Relaxed crystal structures

La2GeI2 (P-3m1), relaxed in r2SCAN+rVV10:
{"group": "P-3m1", "cell": {"a": 4.471, "c": 10.878}, "sites": [["Ge", "1a", 0, 0, 0], ["La", "2d", "1/3", "2/3", 0.1544], ["I", "2d", "2/3", "1/3", 0.3436]]}

LaTeI (Pmmn), relaxed in r2SCAN+rVV10:
{"group": "Pmmn", "origin": 2, "cell": {"a": 4.656, "b": 6.341, "c": 8.743}, "sites": [["La", "2b", 0.25, 0.75, 0.1511], ["Te", "2a", 0.25, 0.25, 0.1051], ["I", "2a", 0.25, 0.25, 0.6001]]}

La5C2I9 (P-1), relaxed in r2SCAN+rVV10:
{"group": "P-1", "cell": {"a": 10.252, "b": 10.738, "c": 13.045, "alpha": 74.45, "beta": 99.45, "gamma": 67.07}, "sites": [["La", "2i", 0.9083, 0.1565, 0.0173], ["La", "2i", 0.3605, 0.9969, 0.1358], ["La", "2i", 0.8996, 0.7864, 0.2375], ["La", "2i", 0.1183, -0.0075, 0.3393], ["La", "2i", 0.3335, 0.6385, 0.2977], ["C", "2i", 0.1757, 0.9224, 0.1645], ["C", "2i", 0.071, 0.8724, 0.1878], ["I", "2i", 0.3812, 0.6932, 0.5323], ["I", "2i", 0.864, 0.3025, 0.2072], ["I", "2i", 0.3606, 0.5112, 0.1115], ["I", "2i", 0.1183, 0.3185, 0.9709], ["I", "2i", 0.3803, 0.8908, 0.9202], ["I", "2i", 0.3684, 0.1011, 0.3354], ["I", "2i", 0.8783, 0.9047, 0.4368], ["I", "2i", 0.6305, 0.6809, 0.2742], ["I", "2i", 0.1478, 0.4778, 0.3881]]}

La5C2I9 (Iba2), relaxed in r2SCAN+rVV10:
{"group": "Iba2", "cell": {"a": 8.322, "b": 16.89, "c": 16.534}, "sites": [["La", "4a", 0, 0, 0], ["La", "8c", 0.1684, 0.0824, 0.2313], ["La", "8c", 0.2249, 0.1419, 0.6382], ["C", "8c", 0.0606, 0.0301, 0.6456], ["I", "4b", 0, 0.5, 0.1568], ["I", "8c", 0.0173, 0.2708, 0.7501], ["I", "8c", 0.1853, 0.172, 0.055], ["I", "8c", 0.1896, 0.0811, 0.8384], ["I", "8c", 0.2113, 0.3818, 0.9459]]}

La3CI6 (P-1), relaxed in r2SCAN+rVV10:
{"group": "P-1", "cell": {"a": 9.769, "b": 9.772, "c": 10.187, "alpha": 108.12, "beta": 108.34, "gamma": 107.3}, "sites": [["La", "2i", 0.2982, 0.1015, 0.04], ["La", "2i", 0.0363, 0.3003, 0.1042], ["La", "2i", 0.1251, 0.0446, 0.3385], ["C", "2i", 0.0285, 0.0095, 0.0769], ["I", "2i", 0.3921, 0.4692, 0.1592], ["I", "2i", 0.3184, 0.7638, 0.9208], ["I", "2i", 0.4801, 0.1527, 0.3819], ["I", "2i", 0.2402, 0.0871, 0.7026], ["I", "2i", 0.1511, 0.3937, 0.4606], ["I", "2i", 0.9244, 0.3246, 0.777]]}
